Relaxed surfaces of KCuTe (P63/mmc)

Miller indices refer to the conventional cell with roughly a = 4.4 Å, c = 9.8 Å. A slab's termination, or an adsorbate's site, needn't be the most stable one. Unless it was free, the lattice is the bulk crystal's, which may come from another functional.

A (11-24) slab (14 Cu, 14 K and 14 Te atoms), relaxed in r2SCAN+rVV10:
42
Lattice="7.6631 0 0 0 13.2676 0 0 0 25.4499" pbc="T T F"
Te 5.186 1.913 7.629
K 3.866 5.131 7.628
Te 2.477 8.547 7.629
K 3.797 11.765 7.628
Cu 2.908 1.471 8.279
Cu 4.755 8.105 8.279
Te 1.134 0.295 9.447
Cu 6.221 0.385 9.354
K 0.029 3.633 9.364
Te 6.529 6.928 9.447
Cu 1.442 7.018 9.354
K 7.634 10.267 9.364
Te 2.604 5.465 11.011
Cu 5.156 5.496 11.049
Cu 2.507 12.129 11.049
Te 5.059 12.099 11.011
K 3.896 2.195 11.165
K 3.767 8.829 11.165
K 0 0.732 12.725
Cu 1.332 4.049 12.725
Te 6.444 4.049 12.725
K 0 7.366 12.725
Te 1.219 10.683 12.725
Cu 6.331 10.683 12.725
K 3.896 5.903 14.285
K 3.767 12.537 14.285
Te 2.604 2.633 14.439
Cu 5.156 2.603 14.401
Cu 2.507 9.237 14.401
Te 5.059 9.267 14.439
Te 6.529 1.17 16.003
Te 1.134 7.804 16.003
Cu 1.442 1.08 16.095
K 0.029 4.465 16.085
Cu 6.221 7.714 16.095
K 7.634 11.099 16.085
Cu 2.908 6.627 17.171
Cu 4.755 13.261 17.171
K 3.866 2.967 17.822
Te 5.186 6.186 17.821
K 3.797 9.601 17.822
Te 2.477 12.82 17.821

A (11-23) slab (24 Cu, 24 K and 24 Te atoms), relaxed in r2SCAN+rVV10:
72
Lattice="12.5082 0 0 -4.6948 14.5895 0 0 0 26.5801" pbc="T T F"
K 3.854 1.163 7.768
Te -1.325 6.206 7.97
Te -3.462 13.572 8.091
K 7.704 6.529 8.532
K 5.444 13.852 8.564
Cu -2.252 8.287 8.737
Cu 0.21 1.048 8.81
Te 4.307 6.831 8.95
Te 1.992 14.169 8.969
K 1.379 4.699 9.381
K -0.844 11.642 9.39
Cu 4.61 4.55 9.652
Cu 2.318 11.875 9.663
Cu 10.418 4.889 9.959
Cu 8.165 12.172 10.01
Te 11.232 2.425 10.146
Te 8.861 9.704 10.132
K 7.775 2.559 10.536
K 5.428 9.792 10.499
Cu 5.136 0.126 10.907
Cu 2.807 7.449 10.89
Te 4.231 2.557 10.982
Te 1.977 9.894 11.02
K -0.765 7.731 11.428
K 1.549 0.413 11.552
Cu 10.502 0.749 11.925
Te 8.913 5.617 11.89
Cu 8.151 8.049 11.937
Te 6.553 12.892 11.859
K 5.456 5.875 12.409
K 3.119 13.141 12.44
Cu 2.72 3.517 12.826
Te 1.96 5.937 12.767
Cu 0.426 10.796 12.833
Te -0.38 13.214 12.784
K -0.8 3.796 13.287
K -3.123 11.041 13.293
Cu 8.159 4.042 13.747
Te 8.965 1.623 13.796
Te 6.625 8.901 13.813
Cu 5.865 11.32 13.754
K 5.466 1.696 14.14
K 3.129 8.962 14.171
Cu 0.434 6.789 14.644
Te 2.032 1.945 14.721
Te -0.328 9.22 14.69
Cu -1.917 14.088 14.655
K 7.036 14.425 15.028
K 9.349 7.107 15.152
Te 6.608 4.943 15.56
Te 4.353 12.281 15.598
Cu 8.143 0.122 15.673
Cu 5.778 7.388 15.69
K 0.81 12.279 16.044
K 3.156 5.046 16.081
Te -0.276 5.133 16.448
Te -2.647 12.412 16.434
Cu 0.42 2.665 16.57
Cu -1.833 9.948 16.621
Cu 6.266 2.962 16.917
Cu 3.975 10.288 16.928
K 9.429 3.196 17.19
K 7.205 10.139 17.199
Te 6.592 0.668 17.611
Te 4.278 8.007 17.631
Cu -1.672 6.551 17.843
Cu -4.133 13.79 17.77
K 3.141 0.985 18.016
K 0.881 8.309 18.048
Te 12.047 1.265 18.489
Te -2.599 8.632 18.61
K 4.731 13.674 18.812

A (11-20) slab (10 Cu, 10 K and 10 Te atoms), relaxed in r2SCAN+rVV10:
30
Lattice="7.6631 0 0 0 9.886 0 0 0 24.4086" pbc="T T F"
K 0 0 7.633
Te 5.214 2.471 7.611
K 0 4.943 7.633
Te 2.449 7.414 7.611
Cu 2.915 2.471 8.352
Cu 4.748 7.414 8.352
Cu 6.226 2.471 9.92
Cu 1.437 7.414 9.92
K 3.832 0 10.001
Te 1.149 2.471 10.03
K 3.832 4.943 10.001
Te 6.514 7.414 10.03
K 0 0 12.204
Cu 2.529 2.471 12.204
Te 5.08 2.471 12.204
K 0 4.943 12.204
Te 2.583 7.414 12.204
Cu 5.134 7.414 12.204
K 3.832 0 14.407
Te 1.149 2.471 14.378
K 3.832 4.943 14.407
Te 6.514 7.414 14.378
Cu 6.226 2.471 14.489
Cu 1.437 7.414 14.489
Cu 2.915 2.471 16.057
Cu 4.748 7.414 16.057
K 0 0 16.775
Te 5.214 2.471 16.797
K 0 4.943 16.775
Te 2.449 7.414 16.797

A (10-10) slab (8 Cu, 8 K and 8 Te atoms), relaxed in r2SCAN+rVV10:
24
Lattice="4.4243 0 0 0 9.886 0 0 0 32.1634" pbc="T T F"
Cu 2.212 2.471 8.169
Te 0 2.471 9.059
K 2.212 5.049 10.339
K 2.212 9.78 10.339
Cu 0 2.471 11.62
Te 0 7.414 11.617
Te 2.212 2.471 12.849
Cu 2.212 7.414 12.925
K 0 4.972 14.164
K 0 9.857 14.164
Cu 2.212 2.471 15.412
Te 2.212 7.414 15.49
Te 0 2.471 16.674
Cu 0 7.414 16.752
K 2.212 0.029 17.999
K 2.212 4.914 17.999
Cu 0 2.471 19.239
Te 0 7.414 19.314
Te 2.212 2.471 20.547
Cu 2.212 7.414 20.543
K 0 0.106 21.825
K 0 4.837 21.825
Te 2.212 7.414 23.104
Cu 0 7.414 23.994

A (11-22) slab (12 Cu, 12 K and 12 Te atoms), relaxed in r2SCAN+rVV10:
36
Lattice="7.6631 0 0 0 10.8308 0 0 0 27.675" pbc="T T F"
K 0.03 4.434 7.767
Te 1.32 1.365 8.596
Te 2.493 6.674 8.551
Cu 4.758 6.41 9.321
Cu 6.715 1.145 9.379
K 0.045 8.96 9.562
K 3.792 3.445 9.743
Cu 2.376 0.451 10.715
Cu 1.465 5.817 10.692
Te 6.534 5.787 10.846
Te 4.957 0.399 10.874
K 3.762 8.149 11.802
K 0.062 2.681 11.902
Cu 5.152 4.921 12.833
Te 2.608 4.952 12.805
Te 1.211 10.347 12.789
Cu 6.327 10.364 12.848
K 3.816 1.782 13.846
K 7.647 7.235 13.829
Cu 1.32 4.096 14.842
Cu 2.496 9.484 14.827
Te 6.44 4.065 14.87
Te 5.043 9.501 14.886
K 3.893 6.336 15.773
K 7.594 0.868 15.873
Te 2.703 3.23 16.829
Te 1.125 8.618 16.801
Cu 5.296 3.2 16.983
Cu 6.207 8.566 16.96
K 7.623 5.572 17.932
K 3.876 0.058 18.113
Cu 2.884 7.872 18.296
Cu 0.926 2.607 18.354
Te 6.325 2.343 19.124
Te 5.151 7.652 19.079
K 3.862 4.583 19.908

A (21-30) slab (16 Cu, 16 K and 16 Te atoms), relaxed in r2SCAN+rVV10:
48
Lattice="9.886 0 0 0 11.7056 0 0 0 27.6283" pbc="T T F"
Te 2.471 6.469 8.044
Cu 2.471 8.857 8.293
K 4.978 4.14 8.645
K 9.851 4.14 8.645
Te 7.414 1.74 9.115
Te 2.471 10.84 9.68
Cu 2.471 1.548 9.751
K 5.057 8.343 10.074
K 9.772 8.343 10.074
Cu 7.414 11.323 10.26
Cu 2.471 6.021 10.521
Te 7.414 5.812 10.628
Cu 7.414 3.289 11.14
Te 2.471 3.512 11.163
K 4.945 0.876 11.677
K 9.884 0.876 11.677
Cu 2.471 10.062 12.107
Te 7.414 9.914 12.245
Te 2.471 7.559 12.541
Cu 7.414 7.374 12.634
K 5.001 5.054 13.057
K 9.828 5.054 13.057
Cu 2.471 2.521 13.538
Te 7.414 2.484 13.593
Te 2.471 0.024 14.035
Cu 7.414 11.692 14.09
K 0.058 9.16 14.571
K 4.885 9.16 14.571
Cu 2.471 6.839 14.994
Te 7.414 6.655 15.087
Te 2.471 4.3 15.384
Cu 7.414 4.152 15.521
K 0.002 1.633 15.951
K 4.941 1.633 15.951
Te 7.414 10.702 16.466
Cu 2.471 10.925 16.489
Te 2.471 8.402 17.001
Cu 7.414 8.193 17.107
Cu 2.471 2.891 17.368
K 0.114 5.871 17.554
K 4.829 5.871 17.554
Cu 7.414 0.961 17.877
Te 7.414 3.374 17.948
Te 2.471 0.769 18.513
K 0.035 10.074 18.983
K 4.908 10.074 18.983
Cu 7.414 5.357 19.335
Te 7.414 7.745 19.584
